Computed properties of CaInO2Br (C2/m)

This crystal was modelled from CaInO2Cl (C2/m; itself a constructed crystal) by replacing Cl by Br.

Structure relaxed by HSE06 in our DFT code. Also run on that structure: MN15-L (VASP). Relaxed separately: r2SCAN (our DFT code) and the machine-learned potential MACE-MPA-0.

Computing times, on virtual CPUs of a shared AMD EPYC server
Method | k-points | One run
HSE06 (our DFT code) | 7×7×3 | 57 s on 4 CPUs
r2SCAN (our DFT code) | 7×7×3 | 60 s on 1 CPU
MN15-L (VASP) | 7×7×3 | not given
MACE-MPA-0 | n/a | under 1 s on 1 CPU
One run is the wall time to compute the 10-atom cell from scratch, at fixed geometry with those k-points, plus any analysis of its bands, orbitals and charges, which differs between methods.

The formation energy's elemental references include the Br2 molecule. MN15-L is a nonseparable meta-GGA of the Minnesota family, fitted mostly to molecules. MN15-L typically makes a semiconductor's gap 0.5 eV too narrow.

data_CaInO2Br
_symmetry_space_group_name_H-M 'C2/m'
_symmetry_Int_Tables_number 12
_cell_length_a 11.169
_cell_length_b 3.994
_cell_length_c 8.809
_cell_angle_alpha 90
_cell_angle_beta 102.98
_cell_angle_gamma 90
loop_
_atom_site_label
_atom_site_fract_x
_atom_site_fract_y
_atom_site_fract_z
O1 0.1845 0 0.0563
O2 0.5357 0 0.1708
Br1 0.1614 0 0.6323
Ca1 0.1126 0 0.2859
In1 0.3655 0 0.0201

Ca has 4 Br at 2.98 to 3.30 and 3 O at 2.32 to 2.34 Å; In has 5 O at 2.06 to 2.21 Å.

At 0 K, HSE06 finds no imaginary vibration at the zone centre.

Property | Method and value
Band gap (eV) | HSE06 gives 4.01, r2SCAN gives 3.36, MN15-L gives 3.36
Formation energy (eV/atom) | HSE06 gives −2.114, r2SCAN gives −2.306, MACE-MPA-0 gives −2.164
Volume per atom (Å³) | HSE06 gives 19.14, r2SCAN gives 19.01, MACE-MPA-0 gives 19.67
Bulk modulus (GPa) | MACE-MPA-0 gives 49
Harmonic-mean electron mass (m_e) | r2SCAN gives 0.367, MN15-L gives 0.354
Harmonic-mean hole mass (m_e) | r2SCAN gives 2.48
Shear modulus (GPa) | MACE-MPA-0 gives 18

In HSE06 the gap is indirect.